Relaxed point defects in Cu2AlBSe4 (I-4)

Each is one defect in a periodic cell, named by the atoms that it adds and removes. Nearby atoms may have rearranged, and its site needn't be the most stable one. Unless it was free, the lattice is the bulk crystal's, which may come from another functional.

Se in place of one Al atom (Al5B6Cu12Se25, charge +1), loosely relaxed in r2SCAN:
48
Lattice="2.712 -8.136 -5.2218 2.712 8.136 -5.2218 8.136 -2.712 5.2218" pbc="T T T"
Cu 5.409 -2.715 -7.911
Se 3.827 -1.343 -6.768
Se 7.026 1.364 -6.838
Se 9.316 -1.213 -6.651
Se 6.897 -4.165 -6.639
Se 3.918 4.19 -6.64
Al 5.427 -5.42 -5.226
Cu 8.102 -2.697 -5.216
Se 5.425 0.029 -5.174
Al 10.839 -0.015 -5.237
Cu 8.145 2.645 -5.223
Cu 2.733 2.724 -5.187
Al 5.425 5.406 -5.225
Se 6.687 -6.935 -3.87
Se 4.244 -3.875 -3.843
Se 9.618 -3.927 -3.838
Se 12.052 -1.516 -3.821
Se 9.641 1.48 -3.797
Se 6.633 3.89 -3.82
Se 4.228 6.934 -3.837
Se 6.782 -1.601 -3.612
Se 4.073 1.569 -3.648
B 5.463 -8.115 -2.669
Cu 2.701 -5.364 -2.714
Cu 8.141 -5.433 -2.652
B 10.826 -2.719 -2.644
B 5.425 2.748 -2.571
B 10.844 2.701 -2.596
Cu 8.111 5.413 -2.619
B 5.445 -2.753 -2.545
Cu 2.66 -0.016 -2.534
Cu 8.203 -0.012 -2.538
Se 9.627 -6.921 -1.427
Se 6.651 -3.986 -1.381
Se 4.234 -1.52 -1.399
Se 9.687 -1.518 -1.38
Se 1.175 1.506 -1.389
Se 6.622 1.507 -1.417
Se 9.645 3.928 -1.422
Cu 10.811 -5.421 -0.016
Al 8.142 -2.723 0.017
Cu 5.473 -0.026 -0.031
Al 8.137 2.72 -0.022
Cu 10.837 5.404 0.007
Se 9.348 -4.226 1.435
Se 6.917 -1.223 1.42
Se 9.322 1.2 1.398
B 8.123 -0.005 2.618

Se in place of one B atom (Al6B5Cu12Se25, charge +1), loosely relaxed in r2SCAN:
48
Lattice="2.712 -8.136 -5.2218 2.712 8.136 -5.2218 8.136 -2.712 5.2218" pbc="T T T"
Cu 5.415 -2.669 -7.803
B 8.132 -0.004 -7.823
Cu 5.374 2.692 -7.803
Se 3.858 -1.276 -6.678
Se 9.344 -1.222 -6.641
Se 6.926 1.2 -6.639
Se 3.879 4.226 -6.647
Se 6.726 -3.923 -6.308
Al 5.399 -0.075 -5.324
Al 5.327 -5.418 -5.107
Cu 8.18 -2.561 -5.082
Se 3.95 1.308 -4.07
Se 6.911 4.178 -4.117
Se 6.621 -6.931 -3.791
Se 9.658 -3.936 -3.845
Se 12.07 -1.522 -3.818
Se 6.595 -1.426 -3.772
Se 9.628 1.493 -3.843
Se 4.21 6.916 -3.798
Se 4.137 -3.894 -3.727
Cu 8.172 -5.442 -2.666
Cu 2.634 -0.05 -2.654
B 5.408 -2.678 -2.609
B 10.858 -2.735 -2.639
Cu 8.218 -0.028 -2.642
Se 5.47 2.737 -2.577
B 10.817 2.71 -2.625
Se 6.666 -3.905 -1.5
Se 9.633 -1.538 -1.484
Se 4.236 -1.405 -1.457
Se 9.659 -6.927 -1.43
Se 1.231 1.475 -1.383
Se 9.621 3.926 -1.433
Se 6.873 1.182 -1.13
Cu 5.532 -5.451 -0.124
Al 2.682 -2.606 -0.107
Cu 10.736 0.019 -0.119
Al 8.156 -8.15 -0.015
Cu 10.825 -5.452 0.014
Al 8.138 -2.721 -0.028
Cu 10.848 5.387 -0.003
Al 8.259 2.686 0.084
Cu 5.391 -0.112 0.151
Se 9.307 -4.247 1.389
Se 7.003 -1.231 1.462
Se 9.449 1.181 1.491
Cu 5.455 -2.646 2.609
B 8.188 -0.005 2.655

Cu in place of one Se atom (Al6B6Cu13Se23, charge +1), relaxed in r2SCAN:
48
Lattice="2.712 -8.136 -5.2218 2.712 8.136 -5.2218 8.136 -2.712 5.2218" pbc="T T T"
Cu 5.422 -2.678 -7.82
Se 6.965 1.243 -6.66
Se 6.945 -4.16 -6.615
Se 3.917 -1.237 -6.613
Se 9.357 -1.207 -6.649
Se 3.928 4.203 -6.616
Al 5.448 0.031 -5.27
Al 5.42 -5.407 -5.212
Cu 2.695 -2.706 -5.177
Cu 8.179 -2.66 -5.172
Se 9.661 -3.981 -3.869
Se 6.682 -6.904 -3.83
Se 4.234 -3.883 -3.792
Se 12.065 -1.512 -3.803
Se 6.653 -1.435 -3.775
Se 4.211 1.526 -3.798
Se 9.614 1.511 -3.789
Se 6.644 3.943 -3.805
Se 4.223 6.938 -3.81
B 10.878 -2.77 -2.654
B 5.308 2.865 -2.714
B 5.456 -8.122 -2.622
Cu 2.712 -5.408 -2.617
Cu 8.167 -5.402 -2.629
B 5.454 -2.679 -2.589
Cu 8.239 -0.067 -2.627
Cu 2.708 0.024 -2.596
B 10.823 2.714 -2.566
Cu 6.413 1.404 -1.747
Se 9.656 -6.906 -1.391
Se 6.639 -3.918 -1.413
Se 9.673 -1.55 -1.407
Se 4.278 -1.421 -1.404
Se 1.197 1.471 -1.363
Se 9.573 3.839 -1.369
Al 7.953 2.427 -0.14
Al 8.141 -8.135 0.003
Cu 5.431 -5.4 0.003
Al 2.727 -2.665 -0.022
Al 8.154 -2.741 0.014
Cu 10.789 -0.001 -0.007
Cu 10.793 5.364 0
Cu 5.532 -0.02 0.068
Se 6.976 -1.225 1.449
Se 9.34 -4.221 1.47
Se 9.355 1.202 1.455
Cu 5.471 -2.723 2.636
B 8.17 0.003 2.658

Cu in place of one Se atom (Al6B6Cu13Se23, charge -1), relaxed in r2SCAN:
48
Lattice="2.712 -8.136 -5.2218 2.712 8.136 -5.2218 8.136 -2.712 5.2218" pbc="T T T"
Cu 5.464 -2.685 -7.677
Se 3.851 -1.216 -6.601
Se 9.319 -1.21 -6.634
Se 6.923 1.235 -6.65
Se 3.878 4.277 -6.625
Al 5.379 0.03 -5.252
Al 5.483 -5.386 -5.195
Cu 13.417 -2.805 -5.2
Cu 8.11 -2.705 -5.212
Al 10.782 0.012 -5.177
Se 4.076 1.565 -4.003
Se 6.576 4.008 -3.979
Se 6.674 -6.944 -3.813
Se 4.234 -3.876 -3.773
Se 9.635 -3.928 -3.824
Se 12.019 -1.482 -3.769
Se 6.642 -1.431 -3.812
Se 9.553 1.535 -3.776
Se 4.173 6.932 -3.785
B 5.39 2.707 -2.936
B 5.413 -8.126 -2.616
Cu 8.213 -5.473 -2.645
Cu 2.673 -5.368 -2.595
B 10.796 -2.707 -2.601
B 5.451 -2.63 -2.585
Cu 2.764 0.042 -2.581
Cu 8.076 5.325 -2.56
Cu 8.002 0.126 -2.527
B 10.751 2.75 -2.546
Cu 6.399 1.747 -1.598
Se 6.662 -3.896 -1.431
Se 9.554 -1.471 -1.442
Se 4.377 -1.317 -1.365
Se 4.293 3.862 -1.43
Se 9.653 -6.954 -1.32
Se 1.223 1.431 -1.265
Se 9.454 3.778 -1.297
Al 2.728 -2.547 -0.104
Cu 10.666 0.098 -0.068
Cu 5.434 -5.378 -0.043
Al 8.13 -2.694 0.034
Cu 10.796 -5.405 0.097
Al 7.881 2.267 0.142
Cu 6.058 0.465 0.269
Se 9.301 -4.177 1.498
Se 6.952 -1.276 1.568
Se 9.41 1.174 1.631
B 8.2 -0.075 2.754

Cu in place of one Se atom (Al6B6Cu13Se23, charge -3), relaxed in r2SCAN:
48
Lattice="2.712 -8.136 -5.2218 2.712 8.136 -5.2218 8.136 -2.712 5.2218" pbc="T T T"
Se 6.798 -1.189 -8.909
Cu 5.311 -2.649 -7.674
B 8.011 0.057 -7.719
Se 6.823 -4.097 -6.584
Se 3.91 4.378 -6.623
Se 3.878 -1.157 -6.534
Se 9.21 -1.16 -6.495
Se 6.854 1.314 -6.543
Cu 13.406 -2.787 -5.182
Al 5.464 -5.378 -5.088
Al 5.359 0.083 -5.122
Cu 8.146 -2.812 -5.039
Cu 8.744 -6.142 -4.227
Se 9.855 -3.937 -3.869
Se 4.045 1.635 -3.895
Se 6.539 -7.045 -3.802
Se 12.067 -1.404 -3.757
Se 9.569 1.565 -3.769
Se 6.511 4.036 -3.837
Se 4.205 -3.806 -3.745
Se 6.656 -1.391 -3.738
B 5.255 2.838 -2.68
Cu 2.681 -5.296 -2.571
B 10.854 -2.69 -2.59
Cu 2.715 0.058 -2.556
B 5.434 -2.589 -2.525
Cu 7.939 5.35 -2.395
Cu 8.036 0.208 -2.225
Se 6.634 -3.871 -1.455
Se 9.66 -1.471 -1.478
Cu 6.165 1.616 -1.515
Se 9.616 -6.896 -1.385
Se 4.366 -1.263 -1.301
Se 9.453 3.765 -1.294
Se 1.22 1.457 -1.211
Al 8.081 1.862 -0.268
Cu 6.62 -0.183 -0.204
Al 8.016 -2.497 -0.061
Cu 10.695 0.148 -0.096
Al 8.103 -8.064 0.037
Cu 5.411 -5.271 0.035
Al 2.717 -2.483 0.012
Cu 10.743 -5.394 0.079
Se 9.27 -4.08 1.418
Se 9.386 1.138 1.634
Se 6.925 -1.355 1.764
B 8.062 -5.3 2.622
B 8.18 -0.053 2.827

Cu in place of one Se atom (Al6B6Cu13Se23, charge -2, atomic moments summing to 0.6 μB), relaxed in r2SCAN:
48
Lattice="2.712 -8.136 -5.2218 2.712 8.136 -5.2218 8.136 -2.712 5.2218" pbc="T T T"
Se 6.818 -1.199 -8.93
B 8.046 0.048 -7.765
Cu 5.335 -2.618 -7.642
Se 6.858 -4.125 -6.578
Se 9.251 -1.173 -6.561
Se 6.873 1.291 -6.579
Se 3.9 4.328 -6.608
Se 3.831 -1.146 -6.547
Cu 13.405 -2.786 -5.169
Al 5.354 0.084 -5.162
Al 10.798 0.067 -5.201
Al 5.446 -5.37 -5.1
Cu 8.083 -2.681 -5.082
Cu 8.821 -6.14 -3.885
Se 9.775 -3.898 -3.921
Se 4.04 1.629 -3.93
Se 6.527 4.024 -3.875
Se 6.561 -7.016 -3.826
Se 12.036 -1.413 -3.762
Se 9.561 1.557 -3.76
Se 4.209 -3.812 -3.743
Se 6.639 -1.337 -3.712
B 5.26 2.834 -2.768
Cu 2.681 -5.32 -2.578
B 10.795 -2.686 -2.615
Cu 2.748 0.057 -2.556
B 10.777 2.792 -2.57
B 5.441 -2.581 -2.522
Cu 7.99 5.341 -2.469
Cu 7.963 0.336 -2.175
Se 6.636 -3.89 -1.466
Se 9.554 -1.47 -1.468
Se 9.629 -6.939 -1.446
Cu 6.128 1.809 -1.387
Se 4.366 -1.273 -1.297
Se 9.47 3.783 -1.293
Se 1.231 1.429 -1.218
Al 8.101 1.949 -0.161
Cu 6.476 -0.044 -0.142
Cu 10.643 0.12 -0.112
Cu 10.761 -5.455 0.036
Cu 5.419 -5.307 0.011
Al 8.103 -2.698 -0.011
Al 2.711 -2.508 -0.008
Se 9.331 -4.174 1.461
Se 6.989 -1.386 1.657
Se 9.437 1.138 1.662
B 8.218 -0.1 2.79

Cu in place of one Se atom (Al6B6Cu13Se23, charge -4, atomic moments summing to 0.5 μB), loosely relaxed in r2SCAN:
48
Lattice="2.712 -8.136 -5.2218 2.712 8.136 -5.2218 8.136 -2.712 5.2218" pbc="T T T"
Se 6.83 -1.19 -8.916
Cu 5.386 -2.688 -7.691
B 8.028 0.072 -7.716
Se 6.866 -4.137 -6.563
Se 3.928 -1.196 -6.582
Se 6.841 1.326 -6.554
Se 3.884 4.384 -6.642
Se 9.189 -1.144 -6.471
Cu 13.459 -2.792 -5.187
Al 5.477 -5.357 -5.053
Al 5.333 0.094 -5.141
Cu 8.109 -2.79 -5.006
Cu 8.884 -6.183 -4.237
Se 4.004 1.669 -3.959
Se 9.869 -3.937 -3.927
Se 12.081 -1.407 -3.797
Se 9.562 1.572 -3.765
Se 6.502 4.021 -3.834
Se 6.575 -6.984 -3.743
Se 4.173 -3.784 -3.746
Se 6.61 -1.381 -3.742
B 5.274 2.761 -2.693
Cu 2.659 -5.29 -2.579
B 10.904 -2.737 -2.644
Cu 2.699 0.074 -2.603
B 5.398 -2.586 -2.515
Cu 7.896 5.332 -2.352
Cu 8.055 0.071 -2.145
Se 6.607 -3.869 -1.469
Se 9.709 -1.573 -1.511
Cu 6.212 1.566 -1.511
Se 9.632 -6.863 -1.327
Se 4.324 -1.251 -1.303
Se 9.482 3.808 -1.291
Se 1.256 1.47 -1.173
Al 8.222 1.749 -0.344
Cu 10.54 0.209 -0.175
Al 7.901 -2.337 -0.134
Cu 6.612 -0.224 -0.144
Al 8.09 -8.035 0.041
Cu 5.407 -5.277 0.033
Al 2.705 -2.508 -0.015
Cu 10.738 -5.308 0.1
Se 9.215 -4.018 1.38
Se 9.373 1.121 1.698
Se 6.888 -1.344 1.9
B 8.056 -5.254 2.6
B 8.158 -0.058 2.91

Cu in place of one Al atom (Al5B6Cu13Se24, charge -2), loosely relaxed in r2SCAN:
48
Lattice="2.712 -8.136 -5.2218 2.712 8.136 -5.2218 8.136 -2.712 5.2218" pbc="T T T"
Cu 5.416 -0.009 -10.425
Cu 5.369 -2.685 -7.849
Se 6.907 -4.173 -6.644
Se 3.919 -1.209 -6.645
Se 9.328 -1.211 -6.64
Se 6.933 1.192 -6.648
Se 3.925 4.19 -6.639
Al 5.425 -5.396 -5.23
Cu 8.09 -2.701 -5.184
Cu 5.43 -0.016 -5.237
Al 10.837 -0.029 -5.218
Cu 2.751 2.698 -5.173
Cu 8.135 2.66 -5.248
Se 6.659 -6.917 -3.845
Se 4.227 -3.9 -3.82
Se 9.626 -3.917 -3.834
Se 6.628 -1.49 -3.79
Se 12.058 -1.507 -3.794
Se 4.234 1.49 -3.809
Se 9.632 1.485 -3.802
Se 6.637 3.897 -3.818
Se 4.226 6.924 -3.819
B 5.416 -8.072 -2.601
Cu 2.775 -5.444 -2.624
Cu 8.138 -5.412 -2.63
B 10.866 -2.768 -2.58
B 5.495 -2.693 -2.625
Cu 2.735 0.037 -2.632
Cu 8.123 -0.048 -2.604
B 5.356 2.702 -2.626
B 10.854 2.698 -2.601
Cu 8.107 5.416 -2.617
Se 9.625 -6.927 -1.411
Se 6.646 -3.945 -1.389
Se 4.222 -1.513 -1.422
Se 9.665 -1.502 -1.4
Se 1.192 1.498 -1.404
Se 6.617 1.507 -1.425
Se 9.637 3.915 -1.407
Cu 10.858 -5.399 -0.032
Al 2.727 -2.72 -0.003
Al 8.163 -2.721 -0.012
Cu 5.436 -0.017 -0.016
Al 8.109 2.7 0.001
Se 9.36 -4.223 1.427
Se 6.919 -1.232 1.411
Se 9.323 1.189 1.4
B 8.125 -0.005 2.62

Cu in place of one Al atom (Al5B6Cu13Se24, charge -1, atomic moments summing to 0.9 μB), loosely relaxed in r2SCAN:
48
Lattice="2.712 -8.136 -5.2218 2.712 8.136 -5.2218 8.136 -2.712 5.2218" pbc="T T T"
Cu 5.417 -0.012 -10.422
Cu 5.362 -2.674 -7.835
Se 6.912 -4.175 -6.649
Se 3.896 -1.201 -6.64
Se 9.327 -1.212 -6.649
Se 6.949 1.193 -6.646
Se 3.925 4.179 -6.637
Cu 8.146 2.663 -5.252
Al 5.425 -5.405 -5.233
Cu 8.089 -2.665 -5.186
Cu 5.424 -0.002 -5.238
Al 10.846 -0.02 -5.234
Cu 2.741 2.675 -5.17
Al 5.433 5.409 -5.222
Se 6.656 -6.919 -3.845
Se 4.225 -3.904 -3.818
Se 9.615 -3.918 -3.842
Se 6.621 -1.47 -3.778
Se 12.057 -1.505 -3.8
Se 4.227 1.472 -3.787
Se 9.641 1.49 -3.808
Se 6.64 3.893 -3.814
Se 4.222 6.919 -3.817
B 5.418 -8.082 -2.618
Cu 2.776 -5.449 -2.616
Cu 8.14 -5.419 -2.633
B 10.856 -2.756 -2.607
B 5.465 -2.69 -2.616
Cu 2.721 0.034 -2.612
Cu 8.135 -0.033 -2.607
B 5.38 2.702 -2.619
B 10.857 2.7 -2.602
Cu 8.114 5.412 -2.616
Se 9.636 -6.921 -1.421
Se 6.643 -3.947 -1.408
Se 4.218 -1.506 -1.412
Se 9.663 -1.502 -1.409
Se 1.189 1.492 -1.402
Se 6.621 1.495 -1.417
Se 9.645 3.917 -1.409
Cu 10.858 -5.408 -0.028
Al 8.154 -2.73 -0.01
Cu 5.436 -0.02 -0.005
Al 8.12 2.704 -0.009
Se 9.361 -4.227 1.424
Se 6.926 -1.233 1.41
Se 9.336 1.196 1.411
B 8.128 -0.009 2.619

Al in place of one Se atom (Al7B6Cu12Se23, charge +1), loosely relaxed in r2SCAN:
48
Lattice="2.712 -8.136 -5.2218 2.712 8.136 -5.2218 8.136 -2.712 5.2218" pbc="T T T"
Cu 5.544 -2.699 -7.707
Se 9.352 -1.216 -6.656
Se 6.958 1.241 -6.655
Se 3.913 -1.249 -6.635
Se 3.905 4.241 -6.645
Al 5.382 0.053 -5.295
Al 5.444 -5.406 -5.222
Cu 13.519 -2.752 -5.192
Cu 2.703 -2.712 -5.186
Cu 8.136 -2.664 -5.216
Al 10.833 -0.001 -5.21
Se 4.081 1.54 -3.978
Se 6.599 3.918 -3.86
Se 6.683 -6.897 -3.8
Se 4.237 -3.89 -3.801
Se 9.651 -3.907 -3.832
Se 12.064 -1.486 -3.789
Se 6.61 -1.441 -3.82
Se 9.586 1.541 -3.797
Se 4.222 6.938 -3.792
Cu 8.258 -0.142 -2.761
B 5.352 2.614 -2.787
Cu 2.684 0.05 -2.668
B 5.445 -8.121 -2.61
Cu 2.709 -5.391 -2.614
Cu 8.191 -5.391 -2.609
B 5.443 -2.679 -2.599
B 10.876 -2.731 -2.623
B 10.819 2.747 -2.571
Al 6.554 1.373 -1.575
Se 4.235 -1.408 -1.459
Se 9.648 -6.919 -1.374
Se 6.637 -3.901 -1.427
Se 9.661 -1.525 -1.421
Se 4.318 3.844 -1.394
Se 9.581 3.902 -1.38
Se 1.207 1.459 -1.345
Cu 10.716 0.112 -0.062
Cu 5.422 -5.378 -0.024
Al 2.707 -2.668 -0.016
Al 8.158 -2.73 -0.007
Cu 5.405 -0.172 0.148
Al 8.153 2.556 0.103
Se 9.326 -4.222 1.431
Se 7.01 -1.222 1.456
Se 9.432 1.217 1.582
Cu 5.427 -2.723 2.572
B 8.185 0.001 2.702

Al in place of one Se atom (Al7B6Cu12Se23, charge +3), loosely relaxed in r2SCAN:
48
Lattice="2.712 -8.136 -5.2218 2.712 8.136 -5.2218 8.136 -2.712 5.2218" pbc="T T T"
Cu 5.494 -2.665 -7.758
Se 9.353 -1.211 -6.653
Se 6.969 1.257 -6.671
Se 3.906 -1.245 -6.608
Se 3.9 4.211 -6.624
Al 5.432 0.041 -5.319
Al 5.408 -5.42 -5.212
Cu 13.505 -2.755 -5.191
Cu 2.692 -2.714 -5.173
Cu 8.177 -2.668 -5.198
Al 10.843 -0.001 -5.221
Se 4.145 1.526 -3.878
Se 6.686 -6.893 -3.815
Se 4.228 -3.885 -3.801
Se 9.654 -3.937 -3.824
Se 12.058 -1.498 -3.786
Se 6.627 -1.446 -3.81
Se 9.586 1.536 -3.799
Se 6.62 3.932 -3.817
Se 4.222 6.94 -3.796
B 5.267 2.816 -2.785
Cu 8.257 -0.13 -2.748
B 5.459 -8.115 -2.614
Cu 2.706 -5.4 -2.616
Cu 8.179 -5.408 -2.608
B 5.449 -2.694 -2.606
B 10.891 -2.743 -2.626
Cu 2.707 0.031 -2.641
B 10.819 2.723 -2.587
Al 6.5 1.286 -1.663
Se 4.251 -1.421 -1.457
Se 9.656 -6.91 -1.379
Se 6.632 -3.917 -1.429
Se 9.659 -1.54 -1.414
Se 1.2 1.441 -1.365
Se 4.274 3.915 -1.381
Se 9.588 3.898 -1.398
Cu 5.416 -5.365 -0.01
Al 2.701 -2.66 -0.031
Al 8.146 -2.748 0
Cu 10.749 0.028 -0.039
Cu 5.419 -0.131 0.109
Al 8.185 2.604 0.092
Se 6.99 -1.213 1.438
Se 9.332 -4.229 1.452
Se 9.434 1.179 1.551
Cu 5.448 -2.698 2.596
B 8.161 -0.003 2.69

Al in place of one Se atom (Al7B6Cu12Se23, charge -1), loosely relaxed in r2SCAN:
48
Lattice="2.712 -8.136 -5.2218 2.712 8.136 -5.2218 8.136 -2.712 5.2218" pbc="T T T"
Cu 5.456 -2.69 -7.772
Cu 5.403 2.715 -7.817
Se 3.916 -1.213 -6.625
Se 9.347 -1.178 -6.602
Se 6.967 1.244 -6.644
Se 3.896 4.255 -6.649
Cu 8.195 -2.768 -5.269
Al 5.419 0.028 -5.256
Cu 2.767 -8.061 -5.164
Al 5.511 -5.432 -5.233
Cu 2.699 -2.693 -5.182
Al 10.785 0.071 -5.138
Se 4.153 1.573 -3.962
Se 6.725 -6.997 -3.899
Se 6.577 -1.609 -3.943
Se 6.609 3.992 -3.891
Se 4.189 -3.984 -3.838
Se 9.652 -3.878 -3.759
Se 12.04 -1.469 -3.783
Se 4.222 6.953 -3.78
Se 9.536 1.527 -3.67
B 5.414 2.714 -2.769
Cu 8.125 -5.443 -2.671
B 5.371 -2.751 -2.676
Cu 2.719 0.053 -2.703
B 5.472 -8.107 -2.623
B 10.855 -2.699 -2.574
Cu 8.075 5.349 -2.504
Cu 7.73 -0.452 -2.195
Al 6.657 1.564 -1.574
Se 6.619 -3.928 -1.459
Se 4.212 -1.477 -1.493
Se 4.262 3.906 -1.461
Se 9.622 -6.9 -1.356
Se 9.669 -1.497 -1.387
Se 1.252 1.508 -1.389
Se 9.694 3.989 -1.317
Cu 6.088 -0.407 -0.41
Al 2.7 -2.638 -0.056
Cu 5.465 -5.4 0.014
Al 8.073 -2.637 -0.022
Cu 10.747 0.119 -0.027
Al 8.113 2.71 0.058
Se 9.305 -4.182 1.39
Se 9.36 1.238 1.523
Se 6.923 -1.278 1.586
B 8.1 -5.35 2.643
B 8.159 0.019 2.688

Al in place of one Se atom (Al7B6Cu12Se23, charge -3), loosely relaxed in r2SCAN:
48
Lattice="2.712 -8.136 -5.2218 2.712 8.136 -5.2218 8.136 -2.712 5.2218" pbc="T T T"
Cu 5.156 -2.511 -7.902
B 8.072 -0.109 -7.666
Se 6.775 -3.856 -6.866
Se 3.935 4.24 -6.667
Se 6.908 1.203 -6.562
Se 3.83 -1.106 -6.539
Se 9.279 -1.285 -6.438
Al 6.099 -5.505 -5.255
Cu 2.776 -8.024 -5.219
Cu 2.751 -2.847 -5.167
Cu 8.02 -2.889 -5.061
Al 5.375 0.053 -5.129
Se 4.41 -4.046 -3.916
Se 4.121 1.647 -3.908
Se 6.628 3.996 -3.857
Se 9.803 -3.868 -3.814
Se 12.092 -1.406 -3.769
Se 4.144 6.93 -3.778
Se 6.634 -7.275 -3.723
Se 6.618 -1.439 -3.735
Se 9.612 1.536 -3.722
Cu 8.049 -5.396 -3.219
Cu 2.808 -5.345 -2.653
B 5.408 -2.746 -2.652
Cu 2.727 0.078 -2.659
B 5.268 2.942 -2.68
B 10.834 -2.581 -2.549
Cu 8.059 5.37 -2.449
Cu 7.601 0.18 -1.781
Se 6.67 -3.96 -1.487
Se 4.178 -1.535 -1.48
Se 9.551 -1.392 -1.453
Se 9.627 -6.918 -1.443
Se 1.373 1.573 -1.317
Se 9.707 3.933 -1.328
Al 5.92 1.814 -1.064
Cu 5.835 -0.35 -0.173
Cu 10.742 0.098 -0.07
Al 8.048 2.523 -0.148
Al 8.118 -8.069 0.038
Cu 5.474 -5.397 0.014
Al 2.69 -2.655 -0.01
Al 8.114 -2.675 -0.034
Se 9.389 -4.203 1.369
Se 9.314 1.219 1.455
Se 6.983 -1.359 1.61
B 8.153 -5.343 2.61
B 8.226 -0.022 2.705

Al in place of one Se atom (Al7B6Cu12Se23, charge -2, atomic moments summing to 0.4 μB), loosely relaxed in r2SCAN:
48
Lattice="2.712 -8.136 -5.2218 2.712 8.136 -5.2218 8.136 -2.712 5.2218" pbc="T T T"
Cu 5.409 -2.682 -7.81
Cu 5.389 2.746 -7.822
Se 3.924 -1.22 -6.616
Se 9.31 -1.181 -6.587
Se 6.909 1.246 -6.624
Se 3.892 4.278 -6.644
Cu 2.762 -8.08 -5.189
Al 5.541 -5.435 -5.199
Cu 8.183 -2.799 -5.232
Cu 2.691 -2.685 -5.165
Al 5.411 0.01 -5.212
Al 10.796 0.059 -5.161
Se 4.114 1.559 -3.953
Se 6.704 -7.031 -3.869
Se 6.622 -1.573 -3.893
Se 6.562 3.974 -3.875
Se 4.206 -3.96 -3.828
Se 9.695 -3.906 -3.771
Se 12.058 -1.472 -3.796
Se 4.205 6.946 -3.784
Se 9.535 1.5 -3.705
Cu 8.138 -5.464 -2.708
B 5.402 -2.738 -2.651
Cu 2.727 0.004 -2.675
B 5.331 2.722 -2.725
B 5.42 -8.093 -2.598
B 10.876 -2.705 -2.573
B 10.791 2.791 -2.578
Cu 8.026 5.331 -2.496
Cu 7.967 -0.138 -2.342
Se 6.631 -3.958 -1.461
Al 6.517 1.552 -1.517
Se 4.196 3.961 -1.472
Se 9.637 -6.906 -1.351
Se 9.68 -1.511 -1.428
Se 4.284 -1.449 -1.448
Se 1.278 1.508 -1.37
Se 9.661 3.969 -1.314
Cu 6.384 -0.488 -0.478
Al 2.723 -2.617 -0.06
Al 8.045 -2.59 -0.059
Cu 10.737 0.103 -0.054
Cu 5.424 -5.398 0.021
Al 8.051 2.617 0.006
Se 9.274 -4.172 1.377
Se 9.343 1.217 1.501
Se 6.918 -1.292 1.628
B 8.176 0 2.695

Al in place of one Se atom (Al7B6Cu12Se23, charge -4, atomic moments summing to 0.5 μB), loosely relaxed in r2SCAN:
48
Lattice="2.712 -8.136 -5.2218 2.712 8.136 -5.2218 8.136 -2.712 5.2218" pbc="T T T"
Se 6.808 -1.195 -8.967
Cu 5.125 -2.531 -7.927
B 8.055 -0.122 -7.638
Se 3.919 4.287 -6.638
Se 3.857 -1.118 -6.525
Se 6.89 1.2 -6.511
Se 9.211 -1.321 -6.36
Cu 2.765 -8.015 -5.219
Cu 2.717 -2.8 -5.163
Al 5.388 0.016 -5.094
Al 6.075 -5.278 -5.002
Cu 7.867 -3.227 -4.912
Cu 8.421 -5.663 -4.354
Se 4.067 1.615 -3.961
Se 9.962 -3.855 -3.874
Se 6.594 4.011 -3.869
Se 4.307 -3.954 -3.799
Se 9.644 1.564 -3.755
Se 6.562 -7.255 -3.667
Se 6.632 -1.48 -3.703
Se 12.124 -1.378 -3.73
B 5.2 2.918 -2.765
Cu 2.781 -5.336 -2.561
B 10.871 -2.598 -2.558
Cu 2.696 0.117 -2.586
B 5.358 -2.67 -2.545
Cu 8.02 5.378 -2.403
Cu 7.709 0.09 -1.838
Se 4.002 4.192 -1.712
Se 9.651 -6.943 -1.409
Se 6.621 -3.875 -1.423
Se 4.178 -1.413 -1.384
Se 9.569 -1.447 -1.421
Al 6.099 1.712 -1.372
Se 9.716 3.946 -1.341
Se 1.406 1.614 -1.218
Al 8.096 2.38 -0.23
Cu 10.697 0.13 -0.097
Al 8.126 -8.086 0.029
Cu 5.464 -5.365 0.034
Al 2.67 -2.593 0.011
Al 8.072 -2.646 0.009
Cu 5.853 -0.124 -0.004
Se 9.402 -4.149 1.384
Se 9.29 1.183 1.476
Se 6.968 -1.338 1.673
B 8.164 -5.304 2.594
B 8.238 -0.051 2.785

Al in place of one Cu atom (Al7B6Cu11Se24, charge +2), relaxed in r2SCAN:
48
Lattice="2.712 -8.136 -5.2218 2.712 8.136 -5.2218 8.136 -2.712 5.2218" pbc="T T T"
Cu 5.377 -2.742 -7.849
Se 3.912 4.173 -6.656
Se 3.928 -1.23 -6.643
Se 9.3 -1.214 -6.643
Se 6.914 1.234 -6.631
Al 5.485 -5.382 -5.156
Cu 2.723 -2.718 -5.229
Cu 8.104 -2.72 -5.224
Al 5.423 -0.006 -5.206
Cu 2.717 2.679 -5.226
Se 6.663 -6.942 -3.801
Se 4.213 -3.898 -3.814
Se 9.613 -3.911 -3.814
Se 6.648 -1.503 -3.805
Se 12.042 -1.473 -3.829
Se 4.202 1.503 -3.805
Se 9.629 1.516 -3.799
Se 6.646 3.915 -3.787
Se 4.218 6.894 -3.818
B 5.43 -8.069 -2.582
Cu 2.742 -5.406 -2.638
Cu 8.125 -5.408 -2.615
B 10.831 -2.77 -2.582
B 5.442 -2.703 -2.607
Cu 2.74 -0.033 -2.633
Cu 8.139 -0.01 -2.619
B 5.418 2.706 -2.604
Se 9.651 -6.903 -1.439
Se 6.625 -3.933 -1.418
Se 4.235 -1.495 -1.415
Se 9.663 -1.504 -1.435
Se 1.243 1.505 -1.416
Se 6.631 1.49 -1.425
Se 4.205 3.93 -1.436
Se 9.613 3.897 -1.416
Al 8.089 -8.063 -0.075
Al 2.762 -2.78 -0.066
Cu 5.423 -5.417 0.004
Al 8.146 -2.725 -0.029
Cu 5.437 -0.007 -0.003
Al 8.072 2.66 0.063
Se 9.375 -4.217 1.398
Se 6.914 -1.232 1.4
Se 9.349 1.158 1.408
B 8.205 -5.441 2.573
Cu 5.395 -2.677 2.596
B 8.078 0 2.582
Al 8.136 -2.715 5.214
